Relaxed surfaces of SiIr2 (Fm-3m)

Miller indices refer to the conventional cell with roughly a = 5.6 Å. A slab's termination, or an adsorbate's site, needn't be the most stable one. Unless it was free, the lattice is the bulk crystal's, which may come from another functional.

A (110) slab (10 Ir and 5 Si atoms), relaxed in r2SCAN:
15
Lattice="3.9667 0 0 0 5.6098 0 0 0 22.2534" pbc="T T F"
Si 0 0 7.216
Ir 1.983 1.481 7.177
Ir 1.983 4.129 7.177
Ir 0 1.409 9.162
Si 1.983 2.805 9.193
Ir 0 4.2 9.162
Si 0 0 11.127
Ir 1.983 1.384 11.127
Ir 1.983 4.225 11.127
Ir 0 1.409 13.091
Si 1.983 2.805 13.06
Ir 0 4.2 13.091
Si 0 0 15.038
Ir 1.983 1.481 15.076
Ir 1.983 4.129 15.076

A (110) slab with H2O added as an adsorbate (2 H, 20 Ir, 1 O and 10 Si atoms), relaxed in r2SCAN with the first 18 atoms held:
33
Lattice="3.9667 5.6098 0 -3.9667 5.6098 0 0 0 22.2534" pbc="T T F"
Ir -1.983 4.129 5.927
Ir 1.983 4.129 5.927
Ir -1.983 7.091 5.927
Ir 1.983 7.091 5.927
Si 0 0 5.966
Si 0 5.61 5.966
Ir 0 1.409 7.912
Si -1.983 2.805 7.943
Si 1.983 2.805 7.943
Ir 0 4.2 7.912
Ir 0 7.019 7.912
Ir 0 9.81 7.912
Si 0 0 9.877
Ir -1.983 4.225 9.877
Ir 1.983 4.225 9.877
Si 0 5.61 9.877
Ir -1.983 6.994 9.877
Ir 1.983 6.994 9.877
Ir 0.025 1.418 11.847
Si -1.979 2.805 11.804
Si 1.984 2.809 11.844
Ir -0.004 4.204 11.834
Ir -0.007 7.033 11.833
Ir 0.005 9.819 11.845
Si 0 0.035 13.791
Ir -1.992 4.152 13.807
Ir 1.975 4.231 13.806
Si -0.018 5.634 13.752
Ir 1.965 7.13 13.835
Ir -2.022 7.123 13.901
H -0.208 7.528 15.915
O -1.171 7.596 16.023
H -1.346 8.554 16.024

A (110) slab with NH3 added as an adsorbate (3 H, 20 Ir, 1 N and 10 Si atoms), relaxed in r2SCAN with the first 18 atoms held:
34
Lattice="3.9667 5.6098 0 -3.9667 5.6098 0 0 0 22.2534" pbc="T T F"
Ir -1.983 4.129 5.927
Ir 1.983 4.129 5.927
Ir -1.983 7.091 5.927
Ir 1.983 7.091 5.927
Si 0 0 5.966
Si 0 5.61 5.966
Ir 0 1.409 7.912
Si -1.983 2.805 7.943
Si 1.983 2.805 7.943
Ir 0 4.2 7.912
Ir 0 7.019 7.912
Ir 0 9.81 7.912
Si 0 0 9.877
Ir -1.983 4.225 9.877
Ir 1.983 4.225 9.877
Si 0 5.61 9.877
Ir -1.983 6.994 9.877
Ir 1.983 6.994 9.877
Ir 0.026 1.429 11.836
Si -1.983 2.812 11.8
Ir -0.006 4.218 11.85
Ir -0.025 7.038 11.836
Ir 0.006 9.828 11.85
Si 1.983 2.829 11.851
Si -0.004 0.043 13.776
Ir -1.984 4.157 13.812
Ir 1.983 4.239 13.822
Si 0.004 5.652 13.776
Ir 1.983 7.143 13.825
Ir -1.983 7.093 13.924
N -1.982 7.34 16.074
H 1.169 2.272 16.334
H -1.152 7.86 16.338
H -1.995 6.45 16.557

A (210) slab (14 Ir and 7 Si atoms), relaxed in r2SCAN:
21
Lattice="5.6098 0 0 -2.8049 6.2719 0 0 0 23.1007" pbc="T T F"
Ir 0.003 5.927 7.84
Si 0.001 3.574 7.858
Ir 1.43 1.751 8.455
Ir 4.182 1.753 8.456
Si 2.805 6.235 9.09
Ir -1.394 4.392 9.626
Ir 1.396 4.39 9.628
Si 2.805 2.511 10.302
Ir 1.397 0.615 10.961
Ir 4.212 0.615 10.962
Si 0 5.018 11.55
Ir -1.407 3.148 12.139
Ir 1.407 3.148 12.14
Si -0.001 1.252 12.799
Ir -1.396 5.645 13.473
Ir 1.394 5.644 13.474
Si 2.805 3.8 14.011
Ir 1.374 2.012 14.646
Ir 4.232 2.01 14.645
Si 2.803 0.189 15.243
Ir -0.003 4.108 15.261

A (210) slab with H2O added as an adsorbate (2 H, 28 Ir, 1 O and 14 Si atoms), relaxed in r2SCAN with the first 22 atoms held:
45
Lattice="2.8049 6.2719 0 -8.4147 6.2719 0 0 0 23.1007" pbc="T T F"
Si 0.001 3.574 6.608
Ir -5.606 5.927 6.59
Ir 0.003 5.927 6.59
Si -2.803 9.846 6.608
Ir -1.428 1.753 7.206
Ir -6.984 8.023 7.205
Ir -4.232 8.025 7.206
Ir -1.374 8.023 7.205
Si -2.805 6.235 7.84
Si -5.61 12.507 7.84
Ir -4.214 4.39 8.378
Ir -1.394 4.392 8.376
Ir 1.396 4.39 8.378
Ir -4.199 10.663 8.376
Si -2.804 2.511 9.052
Si -5.609 8.783 9.052
Ir -7.017 6.887 9.711
Ir -4.203 6.887 9.712
Ir -1.407 6.887 9.711
Ir 1.407 6.887 9.712
Si -5.61 5.018 10.3
Si 0 5.018 10.3
Ir -1.415 3.146 10.896
Ir -4.207 3.155 10.89
Ir 1.407 3.151 10.883
Ir -4.212 9.433 10.882
Si -2.805 7.547 11.533
Si -0.005 1.262 11.552
Ir -4.221 5.648 12.227
Ir -1.432 5.642 12.203
Ir 1.402 5.642 12.235
Ir -6.999 5.657 12.237
Si -5.595 10.066 12.747
Si -2.838 3.783 12.778
Ir -1.412 1.988 13.387
Ir -1.463 8.244 13.413
Ir -7.047 8.31 13.391
Ir -4.14 8.291 13.402
Ir -0.059 4.093 13.957
Si -0.041 6.442 13.987
Si -5.596 6.549 13.993
Ir -5.573 4.235 14.09
H -2.768 8.68 15.924
O -2.881 9.631 16.105
H -3.806 9.735 16.373

A (210) slab with NH3 added as an adsorbate (3 H, 28 Ir, 1 N and 14 Si atoms), relaxed in r2SCAN with the first 22 atoms held:
46
Lattice="2.8049 6.2719 0 -8.4147 6.2719 0 0 0 23.1007" pbc="T T F"
Si 0.001 3.574 6.608
Ir -5.606 5.927 6.59
Ir 0.003 5.927 6.59
Si -2.803 9.846 6.608
Ir -1.428 1.753 7.206
Ir -6.984 8.023 7.205
Ir -4.232 8.025 7.206
Ir -1.374 8.023 7.205
Si -2.805 6.235 7.84
Si -5.61 12.507 7.84
Ir -4.214 4.39 8.378
Ir -1.394 4.392 8.376
Ir 1.396 4.39 8.378
Ir -4.199 10.663 8.376
Si -2.804 2.511 9.052
Si -5.609 8.783 9.052
Ir -7.017 6.887 9.711
Ir -4.203 6.887 9.712
Ir -1.407 6.887 9.711
Ir 1.407 6.887 9.712
Si -5.61 5.018 10.3
Si 0 5.018 10.3
Ir -4.2 3.153 10.886
Ir -1.404 3.158 10.886
Ir 1.402 3.155 10.89
Ir -4.221 9.42 10.895
Si 0.007 1.272 11.537
Si -2.814 7.543 11.548
Ir -7.032 5.637 12.214
Ir -4.2 5.642 12.236
Ir -1.397 5.665 12.225
Ir 1.401 5.654 12.21
Si -2.78 3.791 12.757
Si -5.644 10.053 12.773
Ir -1.339 1.999 13.405
Ir -7.058 8.234 13.416
Ir -4.21 8.267 13.393
Ir -1.425 8.295 13.386
Si -5.633 6.437 13.993
Si 0.019 6.516 13.97
Ir -2.839 10.355 13.956
Ir 0.03 4.192 14.071
H -0.02 2.483 16.077
N -0.06 3.5 16.058
H -0.928 3.8 16.488
H 0.721 3.869 16.59
